Relaxed structures: F-43m BN(110) on P-4m2 CdZnTe2(100) [zincblende (110)]

3 cells of BN(110) on 1 of CdZnTe2(100), with [1-1-2] along [010]; the film is strained by +2.0% and +0.2% in the plane and +0.0% along its normal. The learned potential PET-MAD placed the film on the substrate, for up to three pairs of terminations. DFT then relaxed up to 6 Å on each side of the interface, with the rest of the substrate held and the rest of the film rigid, and the same atoms of each slab alone.

The strained slab of F-43m BN(110) alone (33 B and 33 N atoms), relaxed in r2SCAN+rVV10:
66
Lattice="4.4305 0 0 0 6.3806 0 0 0 25.92" pbc="T T F"
N 2.725 2.018 6.604
N 4.202 4.145 6.603
N 1.249 6.272 6.603
B 2.525 0.576 6.81
B 4.001 2.703 6.81
B 1.048 4.83 6.81
B 0.455 0.471 7.806
N 0.478 2.049 7.829
B 1.931 2.599 7.807
N 1.955 4.176 7.829
B 3.408 4.725 7.806
N 3.431 6.303 7.829
N 2.675 2.065 9.141
N 4.152 4.191 9.141
N 1.198 6.318 9.141
B 2.671 0.471 9.151
B 4.148 2.597 9.152
B 1.195 4.725 9.152
B 0.464 0.466 10.407
N 0.464 2.061 10.407
B 1.941 2.593 10.407
N 1.941 4.188 10.407
B 3.418 4.72 10.407
N 3.418 6.315 10.407
B 2.679 0.466 11.684
N 2.679 2.061 11.684
B 4.156 2.593 11.684
N 4.156 4.188 11.684
B 1.202 4.72 11.684
N 1.202 6.315 11.684
B 0.464 0.466 12.96
N 0.464 2.061 12.96
B 1.941 2.593 12.96
N 1.941 4.188 12.96
B 3.418 4.72 12.96
N 3.418 6.315 12.96
B 2.679 0.466 14.236
N 2.679 2.061 14.236
B 4.156 2.593 14.236
N 4.156 4.188 14.236
B 1.202 4.72 14.236
N 1.202 6.315 14.236
B 0.464 0.466 15.513
N 0.464 2.061 15.513
B 1.941 2.593 15.513
N 1.941 4.188 15.513
B 3.418 4.72 15.513
N 3.418 6.315 15.513
B 2.675 0.469 16.762
N 2.678 2.061 16.778
B 4.152 2.596 16.762
N 4.155 4.188 16.778
B 1.199 4.723 16.762
N 1.201 6.315 16.778
B 0.46 0.468 18.104
N 0.482 2.046 18.089
B 1.937 2.595 18.104
N 1.959 4.173 18.089
B 3.413 4.722 18.104
N 3.436 6.3 18.089
B 2.522 0.578 19.099
B 3.998 2.705 19.099
B 1.045 4.832 19.099
N 2.728 2.017 19.313
N 4.205 4.144 19.313
N 1.251 6.271 19.313

The interface (33 B, 5 Cd, 33 N, 10 Te and 5 Zn atoms), relaxed in r2SCAN+rVV10:
86
Lattice="4.4305 0 0 0 6.3806 0 0 0 50.4" pbc="T T F"
Te 2.211 4.465 7.403
Cd 4.427 5.92 8.123
Zn 2.213 3.23 9.709
Te 4.428 1.747 9.769
Cd 0 0 11.973
Te 2.215 4.653 11.973
Te 0 1.727 14.188
Zn 2.215 3.19 14.188
Cd 0 0 16.403
Te 2.215 4.653 16.403
Te 0 1.727 18.618
Zn 2.215 3.19 18.618
Cd 0 0 20.834
Te 2.215 4.653 20.834
Zn 2.216 3.157 22.999
Te 0.001 1.694 23.079
Te 2.205 4.709 25.154
Cd 4.413 0.043 25.409
Zn 2.255 2.797 26.891
Te 0.041 1.688 27.657
N 0.917 3.678 30.347
N 3.858 5.791 30.342
N 2.381 1.549 30.353
B 3.676 0.871 30.513
B 2.191 2.992 30.562
B 0.71 5.121 30.553
B 3.071 5.223 31.549
B 1.591 0.972 31.551
N 0.136 1.514 31.569
B 0.118 3.09 31.552
N 3.098 3.643 31.573
N 1.614 5.773 31.573
B 3.807 0.966 32.886
N 2.335 1.499 32.884
B 2.333 3.09 32.892
N 0.861 3.625 32.883
B 0.854 5.219 32.892
N 3.812 5.753 32.881
B 1.598 0.969 34.147
N 0.121 1.5 34.147
B 0.121 3.096 34.147
N 3.075 3.627 34.147
B 3.075 5.223 34.147
N 1.598 5.754 34.147
B 3.813 0.969 35.423
N 2.336 1.5 35.423
B 2.336 3.096 35.423
N 0.859 3.627 35.423
B 0.859 5.223 35.423
N 3.813 5.754 35.423
B 1.598 0.969 36.7
N 0.121 1.5 36.7
B 0.121 3.096 36.7
N 3.075 3.627 36.7
B 3.075 5.223 36.7
N 1.598 5.754 36.7
B 3.813 0.969 37.976
N 2.336 1.5 37.976
B 2.336 3.096 37.976
N 0.859 3.627 37.976
B 0.859 5.223 37.976
N 3.813 5.754 37.976
B 1.598 0.969 39.252
N 0.121 1.5 39.252
B 0.121 3.096 39.252
N 3.075 3.627 39.252
B 3.075 5.223 39.252
N 1.598 5.754 39.252
B 3.809 0.966 40.502
N 2.335 1.501 40.518
B 2.332 3.093 40.502
N 0.858 3.628 40.518
B 0.856 5.22 40.502
N 3.812 5.754 40.518
B 1.593 0.967 41.843
N 0.139 1.516 41.829
B 0.117 3.094 41.843
N 3.092 3.643 41.829
B 3.07 5.221 41.843
N 1.616 5.769 41.829
B 3.655 0.857 42.838
B 2.179 2.984 42.838
B 0.702 5.111 42.838
N 2.385 1.544 43.053
N 0.908 3.671 43.053
N 3.862 5.798 43.053
